Relaxed surfaces of BaBe13 (P-3)

Miller indices refer to the conventional cell with roughly a = 8.0 Å, c = 11.3 Å. A slab's termination, or an adsorbate's site, needn't be the most stable one. Unless it was free, the lattice is the bulk crystal's, which may come from another functional.

A (11-20) slab (12 Ba and 156 Be atoms, net moment 1.2 μB), relaxed in r2SCAN with the first 60 atoms held:
168
Lattice="11.251 0 0 0 13.8909 0 0 0 27.8202" pbc="T T F"
Be 2.662 6.758 11.91
Be 10.342 6.763 11.915
Be 0.897 11.398 11.9
Be 8.469 11.402 11.895
Be 2.732 0.893 12.229
Be 10.343 0.89 12.221
Be 0.903 5.511 12.215
Be 8.478 5.514 12.218
Be 2.773 8.896 12.517
Be 10.348 8.898 12.514
Be 0.908 13.528 12.525
Be 8.519 13.522 12.531
Be 2.662 3.027 12.819
Be 10.342 3.02 12.82
Be 0.897 7.661 12.831
Be 8.469 7.663 12.838
Be 0.897 1.778 13.14
Be 8.469 1.771 13.138
Be 2.662 11.051 13.143
Be 10.342 11.053 13.136
Ba 5.626 3.473 13.292
Ba 5.626 10.418 13.292
Be 2.782 5.175 13.446
Be 10.354 5.168 13.445
Be 0.909 9.783 13.448
Be 8.589 9.785 13.441
Be 2.782 13.173 13.746
Be 0.909 3.925 13.764
Be 8.589 3.919 13.766
Be 10.354 13.175 13.753
Be 2.732 7.315 14.053
Be 10.343 7.309 14.059
Be 0.903 11.939 14.07
Be 8.478 11.94 14.067
Be 2.773 1.432 14.367
Be 10.348 1.434 14.369
Be 0.908 6.055 14.364
Be 8.519 6.053 14.355
Be 0.909 0.182 14.669
Be 8.589 0.187 14.674
Be 2.782 9.434 14.689
Be 10.354 9.438 14.684
Be 2.773 3.563 14.997
Be 10.348 3.559 14.998
Be 0.908 8.199 14.993
Be 8.519 8.207 14.995
Ba 5.626 0 15.297
Be 0.909 2.315 15.297
Be 8.451 2.315 15.297
Ba 5.626 6.945 15.297
Be 2.8 11.576 15.297
Be 10.342 11.576 15.297
Be 2.732 5.683 15.599
Be 10.343 5.692 15.601
Be 0.903 10.332 15.596
Be 8.478 10.328 15.597
Be 0.897 4.452 15.91
Be 8.469 4.457 15.905
Be 2.662 13.704 15.92
Be 10.342 13.709 15.925
Be 10.302 13.69 7.967
Be 2.645 13.66 8.114
Ba 5.728 3.416 8.236
Ba 5.625 10.345 8.173
Be 10.253 7.804 8.264
Be 0.89 12.363 8.274
Be 2.549 7.8 8.396
Be 8.582 12.48 8.363
Be 2.677 1.909 8.639
Be 10.292 1.939 8.561
Be 0.837 6.485 8.557
Be 0.837 0.683 8.737
Be 8.533 6.579 8.654
Be 8.524 0.703 8.785
Be 10.23 10.003 8.84
Be 2.488 9.95 8.928
Be 0.773 8.691 9.02
Be 10.264 4.142 9.111
Be 8.489 8.676 9.123
Be 2.593 4.072 9.219
Be 0.836 2.845 9.385
Be 10.345 12.076 9.443
Be 8.575 2.823 9.481
Be 2.705 12.043 9.476
Be 2.652 6.178 9.739
Be 10.329 6.201 9.741
Be 0.824 10.881 9.801
Be 8.453 10.878 9.791
Be 2.643 0.343 10.103
Be 10.342 0.35 10.064
Be 0.845 4.997 10.09
Be 8.441 4.986 10.095
Be 2.747 8.356 10.39
Be 10.322 8.366 10.366
Be 0.879 12.994 10.361
Be 8.572 12.983 10.407
Be 0.871 7.131 10.634
Ba 5.615 13.774 10.557
Be 2.828 2.484 10.707
Be 10.346 2.497 10.707
Ba 5.625 6.922 10.747
Be 8.606 7.101 10.709
Be 8.514 1.245 10.956
Be 0.884 1.273 10.954
Be 2.817 10.517 11.014
Be 10.301 10.501 11.024
Be 0.902 9.28 11.236
Be 2.793 4.648 11.31
Be 10.32 4.62 11.303
Be 8.428 9.253 11.258
Be 0.911 3.405 11.544
Be 8.479 3.393 11.586
Be 2.742 12.622 11.629
Be 10.353 12.613 11.629
Be 2.727 7.826 16.248
Be 10.341 7.826 16.244
Be 0.906 12.48 16.192
Be 8.489 12.467 16.179
Be 0.905 6.608 16.504
Be 8.533 6.566 16.51
Be 10.348 1.921 16.555
Be 2.826 1.952 16.584
Be 0.913 0.717 16.811
Be 8.485 0.693 16.819
Be 2.769 9.978 16.866
Be 10.351 9.951 16.855
Be 2.698 4.116 17.141
Be 10.36 4.087 17.15
Be 0.896 8.745 17.073
Be 8.466 8.765 17.056
Be 8.537 2.867 17.447
Be 2.859 12.117 17.431
Be 0.921 2.859 17.484
Be 10.341 12.098 17.455
Be 2.765 6.21 17.719
Be 8.528 10.859 17.717
Be 10.367 6.236 17.791
Be 0.899 10.876 17.751
Be 2.743 0.33 18.033
Be 10.383 0.324 18.039
Be 0.872 5.036 18.048
Be 8.632 5.042 18.124
Ba 5.644 4.135 18.201
Be 2.662 8.379 18.344
Be 8.53 13.019 18.346
Be 10.403 8.362 18.355
Be 0.877 13.001 18.361
Be 8.449 7.248 18.502
Ba 5.665 9.655 18.512
Be 0.978 7.121 18.622
Be 10.432 2.419 18.753
Be 2.72 2.496 18.762
Be 8.631 1.246 18.909
Be 0.974 1.165 18.988
Be 2.63 10.534 19.026
Be 10.398 10.48 19.112
Be 2.529 4.602 19.196
Be 10.433 4.555 19.205
Be 0.924 9.243 19.239
Be 8.612 9.256 19.169
Be 8.721 3.373 19.486
Be 2.564 12.604 19.479
Be 10.337 12.676 19.546
Be 0.906 3.327 19.599
Be 8.579 11.363 19.738
Ba 5.626 13.872 19.656
Be 0.88 11.379 19.884
Ba 10.144 7.174 21.113

A (11-20) slab (12 Ba and 156 Be atoms, net moment 1.3 μB), relaxed in r2SCAN with the first 60 atoms held:
168
Lattice="11.251 0 0 0 13.8909 0 0 0 27.8268" pbc="T T F"
Be 2.732 0.893 11.918
Be 10.343 0.89 11.91
Be 0.903 5.511 11.904
Be 8.478 5.514 11.907
Be 2.773 8.896 12.207
Be 10.348 8.898 12.203
Be 0.908 13.528 12.214
Be 8.519 13.522 12.22
Be 2.662 3.027 12.508
Be 10.342 3.02 12.509
Be 0.897 7.661 12.521
Be 8.469 7.663 12.527
Be 0.897 1.778 12.829
Be 8.469 1.771 12.828
Be 2.662 11.051 12.832
Be 10.342 11.053 12.825
Ba 5.626 3.473 12.981
Ba 5.626 10.418 12.981
Be 2.782 5.175 13.135
Be 10.354 5.168 13.134
Be 0.909 9.783 13.138
Be 8.589 9.785 13.131
Be 2.782 13.173 13.436
Be 10.354 13.175 13.442
Be 0.909 3.925 13.453
Be 8.589 3.919 13.455
Be 2.732 7.315 13.742
Be 10.343 7.309 13.749
Be 0.903 11.939 13.76
Be 8.478 11.94 13.756
Be 8.519 6.053 14.045
Be 2.773 1.432 14.056
Be 10.348 1.434 14.059
Be 0.908 6.055 14.053
Be 0.909 0.182 14.358
Be 8.589 0.187 14.364
Be 2.782 9.434 14.378
Be 10.354 9.438 14.373
Be 2.773 3.563 14.687
Be 10.348 3.559 14.688
Be 0.908 8.199 14.682
Be 8.519 8.207 14.684
Ba 5.626 0 14.986
Be 0.909 2.315 14.986
Be 8.451 2.315 14.986
Ba 5.626 6.945 14.986
Be 2.8 11.576 14.986
Be 10.342 11.576 14.986
Be 2.732 5.683 15.289
Be 10.343 5.692 15.291
Be 0.903 10.332 15.285
Be 8.478 10.328 15.286
Be 0.897 4.452 15.6
Be 8.469 4.457 15.594
Be 2.662 13.704 15.609
Be 10.342 13.709 15.614
Be 2.732 7.838 15.928
Be 10.343 7.836 15.92
Be 0.903 12.456 15.914
Be 8.478 12.459 15.917
Be 10.268 7.793 7.972
Ba 5.644 10.173 8.01
Ba 5.693 3.691 8.074
Be 2.612 7.798 8.097
Be 10.299 1.932 8.242
Be 0.862 6.486 8.267
Be 2.552 1.919 8.403
Be 8.51 6.582 8.363
Be 0.842 0.626 8.561
Be 8.588 0.708 8.64
Be 2.562 9.919 8.603
Be 10.252 9.953 8.565
Be 0.799 8.679 8.74
Be 10.241 4.131 8.834
Be 8.526 8.68 8.818
Be 2.532 4.082 8.936
Be 0.793 2.836 9.014
Be 8.551 2.778 9.119
Be 10.286 12.158 9.105
Be 2.633 12.076 9.203
Be 10.326 6.195 9.432
Be 0.814 10.874 9.391
Be 2.658 6.17 9.465
Be 8.526 10.882 9.476
Be 2.623 0.304 9.747
Be 10.346 0.335 9.737
Be 0.824 5.003 9.788
Be 8.434 4.988 9.788
Be 2.746 8.353 10.093
Be 10.34 8.359 10.074
Be 0.851 13.005 10.08
Be 8.559 13.005 10.099
Be 2.861 2.467 10.395
Be 10.333 2.477 10.361
Be 0.874 7.121 10.358
Be 8.614 7.105 10.416
Ba 5.616 0.01 10.466
Be 0.896 1.266 10.639
Ba 5.632 6.955 10.561
Be 8.526 1.226 10.703
Be 2.82 10.504 10.694
Be 10.324 10.515 10.708
Be 0.898 9.278 10.943
Be 8.447 9.255 10.945
Be 2.812 4.646 11.008
Be 10.31 4.635 11.013
Be 0.908 3.407 11.22
Be 8.466 3.382 11.252
Be 2.735 12.648 11.301
Be 10.342 12.623 11.303
Be 0.903 11.415 11.545
Be 10.348 6.736 11.646
Be 2.7 6.753 11.63
Be 8.483 11.422 11.587
Be 2.797 1.944 16.247
Be 10.364 1.93 16.242
Be 0.91 6.606 16.183
Be 8.537 6.586 16.169
Be 0.921 0.731 16.526
Be 8.491 0.714 16.508
Be 10.367 9.948 16.546
Be 2.708 9.966 16.567
Be 0.91 8.726 16.801
Be 8.457 8.718 16.792
Be 2.679 4.111 16.898
Be 10.383 4.084 16.851
Be 0.917 2.832 17.11
Be 8.622 2.859 17.09
Be 2.761 12.122 17.123
Be 10.363 12.115 17.155
Be 10.342 6.229 17.448
Ba 5.673 10.58 17.442
Be 8.649 10.879 17.414
Ba 5.685 3.546 17.541
Be 2.84 6.248 17.452
Be 0.902 10.87 17.478
Be 2.81 0.342 17.741
Be 10.362 0.353 17.742
Be 8.526 4.996 17.7
Be 0.904 5.018 17.754
Be 10.355 8.379 18.023
Be 2.758 8.37 18.052
Be 0.886 13.02 18.081
Be 8.493 13.039 18.056
Be 0.847 7.156 18.335
Be 8.535 7.178 18.322
Be 2.69 2.48 18.388
Be 10.406 2.48 18.412
Be 8.565 1.31 18.593
Be 0.958 1.201 18.709
Be 2.667 10.501 18.766
Be 10.373 10.527 18.789
Be 8.56 9.28 18.879
Be 10.392 4.625 19.042
Be 0.92 9.197 18.993
Be 2.678 4.694 19.067
Be 0.947 3.403 19.243
Be 8.542 3.411 19.18
Be 2.604 12.589 19.181
Be 10.327 12.695 19.248
Be 8.543 11.413 19.43
Be 2.479 6.801 19.5
Be 10.332 6.87 19.539
Be 0.886 11.397 19.587
Be 8.637 5.531 19.692
Ba 5.737 0.057 19.87
Be 0.858 5.531 19.872
Ba 5.669 7.136 19.861
